Relaxed structures from a DFT study of B on Ga's site next to interstitial Li in GaN (P63mc)

They can include metastable forms and reference structures, such as a clean host or a free molecule. Learned potentials proposed many of the starting structures, and made any amorphous part.

A periodic cell (BGa77LiN78, charge +1), relaxed in HSE06:
157
Lattice="11.1469 -2.7582 5.178 -1.5924 -8.2745 10.356 6.3697 -5.5163 -10.356" pbc="T T T"
N 7.94 -6.454 -8.375
Ga 6.367 -7.409 -7.724
N 9.549 -7.352 -5.815
N 12.734 -7.355 -5.817
N 4.796 -4.584 -5.839
N 6.357 -7.622 -5.715
Ga 4.792 -6.387 -5.261
B 6.427 -9.228 -5.231
Ga 9.481 -9.173 -5.172
Ga 7.937 -6.503 -5.171
Ga 11.143 -6.435 -5.18
Li 4.876 -8.331 -4.13
N 6.38 -9.2 -3.462
N 4.792 -6.488 -3.265
N 9.547 -9.19 -3.227
N 12.733 -9.195 -3.226
N 15.938 -9.204 -3.193
N 7.987 -6.427 -3.224
N 11.155 -6.432 -3.227
N 3.194 -3.696 -3.231
N 6.367 -3.688 -3.228
Ga 4.816 -10.173 -2.591
Ga 7.943 -10.105 -2.642
Ga 11.139 -10.114 -2.595
Ga 14.324 -10.112 -2.599
Ga 6.44 -7.356 -2.59
Ga 9.575 -7.352 -2.585
Ga 12.744 -7.353 -2.594
Ga 15.931 -7.343 -2.62
Ga 4.783 -4.619 -2.597
Ga 7.972 -4.585 -2.589
N 4.794 -10.11 -0.656
N 7.948 -10.108 -0.676
N 6.38 -7.364 -0.655
N 6.373 -12.886 -0.629
N 11.149 -10.115 -0.641
N 14.342 -10.12 -0.631
N 3.179 -7.351 -0.628
N 9.56 -7.354 -0.636
N 12.747 -7.357 -0.639
N 4.776 -4.609 -0.642
N 7.972 -4.583 -0.636
N 11.15 -4.592 -0.637
N 3.181 -1.849 -0.626
Ga 14.298 -11.991 -0.082
Ga 4.785 -11.958 -0.004
Ga 11.142 -11.95 -0.004
Ga 7.96 -11.95 -0.01
Ga 3.19 -9.195 -0.004
Ga 6.38 -9.195 0.009
Ga 9.547 -9.197 -0.014
Ga 12.735 -9.193 -0.001
Ga 4.783 -6.441 0
Ga 7.974 -6.426 0
Ga 11.151 -6.432 0
Ga 14.332 -6.43 -0.004
Ga 3.177 -3.688 0.011
Ga 6.367 -3.683 0.002
Ga 1.582 -0.935 0.016
N 7.96 -11.956 1.949
N 11.162 -11.952 1.949
N 4.785 -11.943 1.946
N 14.385 -11.941 1.912
N 3.186 -9.185 1.948
N 9.546 -9.201 1.942
N 9.551 -14.711 1.951
N 6.371 -9.191 1.955
N 12.729 -9.193 1.951
N 1.585 -6.411 1.978
N 4.777 -6.437 1.951
N 7.958 -6.435 1.95
N 11.144 -6.439 1.953
N 3.16 -3.686 1.975
N 6.36 -3.68 1.958
N 9.549 -3.681 1.953
Ga 6.367 -12.881 2.59
Ga 9.558 -12.872 2.584
Ga 12.759 -12.868 2.576
Ga 4.776 -10.106 2.588
Ga 7.96 -10.118 2.594
Ga 11.135 -10.112 2.593
Ga 14.294 -10.093 2.617
Ga 6.369 -7.351 2.596
Ga 9.548 -7.36 2.583
Ga 12.736 -7.352 2.587
Ga 3.178 -7.343 2.591
Ga 1.547 -4.57 2.624
Ga 4.762 -4.597 2.593
Ga 7.956 -4.598 2.595
Ga 11.143 -4.6 2.588
Ga 3.184 -1.839 2.591
Ga 6.367 -1.837 2.587
N 14.333 -15.634 4.55
N 6.346 -12.917 4.547
N 9.553 -12.872 4.538
N 12.749 -12.866 4.527
N 1.595 -10.111 4.537
N 4.767 -10.1 4.541
N 7.955 -10.124 4.549
N 11.142 -10.107 4.549
N 9.543 -7.36 4.537
N 12.737 -7.357 4.537
N 3.146 -7.311 4.546
N 4.716 -4.586 4.547
N 11.138 -4.598 4.54
N 6.36 -7.347 4.552
N 7.946 -4.598 4.557
N 1.359 -4.462 4.623
Ga 12.736 -14.709 5.168
Ga 7.952 -11.971 5.178
Ga 11.147 -11.951 5.172
Ga 4.789 -11.938 5.178
Ga 3.171 -9.17 5.178
Ga 6.366 -9.193 5.176
Ga 9.546 -9.191 5.192
Ga 12.729 -9.182 5.197
Ga 1.54 -6.384 5.184
Ga 4.758 -6.426 5.177
Ga 7.962 -6.44 5.192
Ga 11.139 -6.439 5.159
Ga 6.34 -3.677 5.174
Ga 9.552 -3.685 5.191
N 12.741 -14.707 7.122
N 7.967 -11.943 7.132
N 11.15 -11.947 7.126
N 3.18 -9.194 7.132
N 6.366 -9.204 7.128
N 1.584 -6.435 7.13
N 4.773 -6.436 7.129
N 11.142 -6.435 7.098
N 9.558 -9.168 7.158
N 7.976 -6.447 7.164
Ga 6.36 -7.367 7.74
Ga 9.559 -12.867 7.766
Ga 12.741 -12.867 7.761
Ga 1.595 -10.127 7.773
Ga 4.771 -10.118 7.765
Ga 7.968 -10.102 7.77
Ga 11.145 -10.112 7.77
Ga 0.011 -7.381 7.776
Ga 3.18 -7.354 7.763
Ga 9.599 -7.33 7.811
N 4.777 -10.118 9.72
N 7.997 -10.067 9.727
N 11.145 -10.111 9.721
N 3.187 -7.355 9.718
N 6.368 -7.377 9.699
N 9.782 -7.212 9.82
Ga 11.149 -11.951 10.357
Ga 7.976 -11.93 10.356
Ga 3.182 -9.197 10.355
Ga 6.371 -9.213 10.358
Ga 9.605 -9.14 10.367
N 11.151 -11.968 12.31
N 6.376 -9.192 12.309
N 9.564 -9.221 12.315
Ga 7.96 -10.126 12.95

A periodic cell (BGa77LiN78, charge +1), relaxed in DD-r2SCAN (18.4% exact exchange):
157
Lattice="11.0986 -2.7462 5.1569 -1.5855 -8.2385 10.3138 6.342 -5.4924 -10.3138" pbc="T T T"
N 7.908 -6.425 -8.342
Ga 6.342 -7.375 -7.695
N 9.509 -7.32 -5.792
N 12.681 -7.322 -5.794
N 4.777 -4.562 -5.816
N 6.331 -7.583 -5.696
B 6.404 -9.19 -5.217
Ga 9.444 -9.133 -5.151
Ga 7.905 -6.473 -5.151
Ga 4.773 -6.356 -5.24
Ga 11.096 -6.407 -5.16
Li 4.859 -8.296 -4.12
N 6.354 -9.159 -3.438
N 4.773 -6.459 -3.253
N 12.68 -9.155 -3.214
N 15.87 -9.164 -3.181
N 9.507 -9.15 -3.215
N 7.953 -6.399 -3.212
N 11.108 -6.403 -3.215
N 3.182 -3.68 -3.218
N 6.341 -3.672 -3.216
Ga 4.796 -10.128 -2.579
Ga 7.911 -10.061 -2.629
Ga 11.093 -10.069 -2.585
Ga 14.264 -10.068 -2.588
Ga 6.414 -7.324 -2.578
Ga 9.535 -7.32 -2.575
Ga 12.69 -7.321 -2.584
Ga 15.864 -7.311 -2.61
Ga 4.764 -4.599 -2.587
Ga 7.939 -4.566 -2.578
N 4.775 -10.066 -0.653
N 7.916 -10.064 -0.672
N 6.354 -7.331 -0.652
N 6.347 -12.829 -0.628
N 11.102 -10.071 -0.639
N 14.282 -10.076 -0.629
N 3.167 -7.319 -0.626
N 9.52 -7.322 -0.635
N 12.693 -7.325 -0.637
N 4.757 -4.589 -0.641
N 7.939 -4.563 -0.634
N 11.103 -4.572 -0.635
N 3.168 -1.84 -0.625
Ga 14.236 -11.939 -0.082
Ga 4.765 -11.906 -0.004
Ga 7.927 -11.898 -0.009
Ga 11.095 -11.899 -0.004
Ga 3.178 -9.155 -0.004
Ga 6.354 -9.155 0.009
Ga 9.508 -9.157 -0.014
Ga 12.682 -9.153 -0.001
Ga 4.764 -6.413 0
Ga 7.941 -6.398 0
Ga 11.104 -6.404 0
Ga 14.271 -6.401 -0.005
Ga 3.166 -3.672 0.009
Ga 6.341 -3.667 0.001
Ga 1.577 -0.93 0.016
N 9.511 -14.647 1.942
N 4.766 -11.891 1.937
N 7.928 -11.903 1.94
N 11.115 -11.9 1.94
N 14.324 -11.89 1.903
N 6.345 -9.15 1.946
N 9.507 -9.16 1.934
N 12.676 -9.153 1.943
N 3.174 -9.145 1.94
N 4.758 -6.408 1.943
N 7.925 -6.406 1.942
N 11.097 -6.411 1.944
N 6.334 -3.663 1.949
N 9.509 -3.664 1.944
N 1.58 -6.384 1.969
N 3.149 -3.67 1.965
Ga 6.342 -12.824 2.579
Ga 9.519 -12.816 2.573
Ga 12.706 -12.811 2.565
Ga 4.757 -10.061 2.577
Ga 7.927 -10.074 2.583
Ga 11.089 -10.068 2.582
Ga 14.235 -10.05 2.606
Ga 3.166 -7.311 2.58
Ga 6.344 -7.319 2.585
Ga 9.508 -7.328 2.573
Ga 12.682 -7.32 2.576
Ga 1.543 -4.551 2.611
Ga 4.744 -4.576 2.582
Ga 7.923 -4.578 2.584
Ga 11.096 -4.579 2.577
Ga 3.172 -1.831 2.58
Ga 6.341 -1.829 2.576
N 14.273 -15.566 4.53
N 6.32 -12.86 4.528
N 9.514 -12.815 4.518
N 12.696 -12.81 4.508
N 1.589 -10.067 4.518
N 4.748 -10.055 4.522
N 7.922 -10.08 4.529
N 11.096 -10.064 4.53
N 3.135 -7.279 4.526
N 6.334 -7.314 4.533
N 9.504 -7.328 4.518
N 12.683 -7.325 4.518
N 4.698 -4.566 4.528
N 7.914 -4.577 4.537
N 11.091 -4.578 4.521
N 1.359 -4.445 4.6
Ga 12.683 -14.645 5.147
Ga 11.092 -6.411 5.138
Ga 4.77 -11.885 5.156
Ga 7.919 -11.919 5.156
Ga 11.101 -11.899 5.15
Ga 6.34 -9.152 5.155
Ga 9.506 -9.151 5.171
Ga 3.159 -9.13 5.157
Ga 12.675 -9.143 5.175
Ga 1.536 -6.358 5.163
Ga 4.74 -6.398 5.156
Ga 7.93 -6.411 5.17
Ga 6.314 -3.66 5.153
Ga 9.512 -3.669 5.17
N 12.687 -14.642 7.092
N 7.934 -11.891 7.102
N 11.103 -11.895 7.096
N 3.168 -9.154 7.102
N 6.339 -9.164 7.098
N 9.518 -9.129 7.127
N 1.579 -6.407 7.1
N 4.753 -6.407 7.099
N 7.943 -6.419 7.134
N 11.095 -6.407 7.069
Ga 9.519 -12.811 7.734
Ga 12.687 -12.811 7.729
Ga 1.59 -10.083 7.741
Ga 4.752 -10.075 7.733
Ga 7.935 -10.058 7.738
Ga 11.098 -10.069 7.738
Ga 0.012 -7.349 7.744
Ga 3.168 -7.322 7.731
Ga 6.333 -7.335 7.708
Ga 9.558 -7.299 7.777
N 4.757 -10.075 9.679
N 11.098 -10.067 9.68
N 7.963 -10.023 9.687
N 3.174 -7.323 9.677
N 6.34 -7.346 9.659
N 9.735 -7.183 9.776
Ga 7.943 -11.879 10.313
Ga 11.102 -11.898 10.315
Ga 3.169 -9.157 10.312
Ga 6.344 -9.173 10.315
Ga 9.563 -9.101 10.324
N 11.104 -11.916 12.259
N 6.35 -9.151 12.258
N 9.524 -9.181 12.264
Ga 7.927 -10.081 12.897

A periodic cell (BGa77LiN78, charge +1), relaxed in r2SCAN:
157
Lattice="11.1433 -2.7573 5.1844 -1.5919 -8.2718 10.3687 6.3676 -5.5145 -10.3687" pbc="T T T"
N 7.94 -6.451 -8.388
Ga 6.367 -7.404 -7.735
N 12.732 -7.352 -5.826
N 9.548 -7.35 -5.824
N 4.796 -4.58 -5.849
N 6.357 -7.617 -5.728
Ga 4.793 -6.382 -5.267
B 6.429 -9.227 -5.249
Ga 9.481 -9.17 -5.178
Ga 7.936 -6.499 -5.177
Ga 11.141 -6.432 -5.186
Li 4.878 -8.329 -4.135
N 6.381 -9.197 -3.457
N 4.792 -6.484 -3.27
N 9.545 -9.187 -3.233
N 12.731 -9.192 -3.232
N 15.934 -9.201 -3.2
N 7.986 -6.424 -3.23
N 11.153 -6.429 -3.233
N 3.195 -3.694 -3.236
N 6.367 -3.686 -3.234
Ga 4.816 -10.17 -2.59
Ga 7.942 -10.101 -2.642
Ga 11.137 -10.11 -2.598
Ga 14.321 -10.108 -2.602
Ga 6.441 -7.353 -2.589
Ga 12.741 -7.35 -2.597
Ga 9.573 -7.35 -2.588
Ga 15.928 -7.34 -2.623
Ga 4.783 -4.617 -2.6
Ga 7.971 -4.583 -2.591
N 4.794 -10.107 -0.655
N 7.948 -10.105 -0.676
N 6.38 -7.36 -0.655
N 6.373 -12.881 -0.632
N 11.147 -10.112 -0.644
N 14.338 -10.116 -0.634
N 9.559 -7.351 -0.639
N 12.744 -7.354 -0.641
N 3.18 -7.348 -0.63
N 4.776 -4.606 -0.645
N 7.971 -4.581 -0.638
N 11.148 -4.59 -0.639
N 3.181 -1.847 -0.629
Ga 14.293 -11.988 -0.083
Ga 4.785 -11.954 -0.003
Ga 7.959 -11.946 -0.008
Ga 11.14 -11.946 -0.003
Ga 3.19 -9.192 -0.003
Ga 6.38 -9.192 0.01
Ga 9.546 -9.194 -0.013
Ga 12.733 -9.19 -0.001
Ga 4.783 -6.438 0.001
Ga 7.973 -6.423 0.001
Ga 11.149 -6.43 0.001
Ga 14.328 -6.427 -0.003
Ga 3.178 -3.687 0.01
Ga 6.367 -3.682 0.002
Ga 1.583 -0.934 0.016
N 7.96 -11.952 1.95
N 4.785 -11.939 1.947
N 11.16 -11.948 1.949
N 14.381 -11.938 1.913
N 3.186 -9.182 1.949
N 9.545 -9.197 1.944
N 9.55 -14.706 1.952
N 6.371 -9.187 1.956
N 12.726 -9.19 1.952
N 1.586 -6.41 1.978
N 4.777 -6.434 1.952
N 7.957 -6.432 1.951
N 11.142 -6.437 1.953
N 3.162 -3.684 1.974
N 6.36 -3.678 1.958
N 9.548 -3.679 1.954
Ga 6.367 -12.876 2.594
Ga 9.557 -12.868 2.588
Ga 12.757 -12.863 2.579
Ga 4.776 -10.102 2.592
Ga 7.959 -10.115 2.597
Ga 11.133 -10.108 2.596
Ga 14.291 -10.089 2.621
Ga 9.547 -7.358 2.587
Ga 3.179 -7.341 2.594
Ga 6.369 -7.348 2.599
Ga 12.734 -7.349 2.591
Ga 1.55 -4.569 2.625
Ga 4.763 -4.595 2.596
Ga 7.955 -4.596 2.599
Ga 11.141 -4.598 2.592
Ga 3.184 -1.838 2.595
Ga 6.367 -1.836 2.591
N 9.552 -12.867 4.542
N 12.747 -12.862 4.531
N 1.596 -10.108 4.541
N 4.767 -10.096 4.545
N 9.542 -7.358 4.541
N 12.734 -7.354 4.541
N 3.147 -7.308 4.549
N 11.136 -4.596 4.544
N 14.33 -15.628 4.553
N 6.346 -12.912 4.551
N 7.954 -10.121 4.552
N 11.14 -10.104 4.553
N 6.359 -7.344 4.556
N 4.716 -4.584 4.551
N 7.945 -4.596 4.56
N 1.362 -4.461 4.624
Ga 12.734 -14.704 5.175
Ga 7.951 -11.967 5.185
Ga 4.789 -11.933 5.185
Ga 11.145 -11.947 5.179
Ga 3.171 -9.167 5.185
Ga 6.365 -9.189 5.183
Ga 9.545 -9.188 5.199
Ga 12.726 -9.179 5.203
Ga 1.542 -6.383 5.191
Ga 4.759 -6.423 5.184
Ga 7.961 -6.437 5.198
Ga 11.137 -6.437 5.166
Ga 6.339 -3.675 5.181
Ga 9.55 -3.684 5.197
N 12.738 -14.701 7.129
N 7.966 -11.939 7.139
N 11.148 -11.943 7.133
N 3.181 -9.191 7.139
N 6.365 -9.201 7.135
N 1.586 -6.433 7.137
N 4.773 -6.433 7.136
N 11.14 -6.433 7.105
N 9.556 -9.166 7.164
N 7.975 -6.445 7.17
Ga 6.359 -7.364 7.75
Ga 9.558 -12.862 7.776
Ga 12.738 -12.862 7.771
Ga 1.597 -10.123 7.783
Ga 4.771 -10.115 7.775
Ga 7.967 -10.098 7.78
Ga 11.143 -10.109 7.78
Ga 0.013 -7.378 7.786
Ga 3.181 -7.351 7.774
Ga 9.596 -7.328 7.818
N 4.777 -10.115 9.73
N 7.996 -10.064 9.737
N 11.143 -10.108 9.731
N 3.188 -7.353 9.728
N 6.366 -7.376 9.708
N 9.779 -7.211 9.827
Ga 7.976 -11.926 10.369
Ga 11.147 -11.947 10.37
Ga 3.182 -9.194 10.368
Ga 6.37 -9.21 10.371
Ga 9.602 -9.138 10.38
N 11.149 -11.964 12.323
N 6.376 -9.189 12.322
N 9.562 -9.219 12.328
Ga 7.959 -10.122 12.967
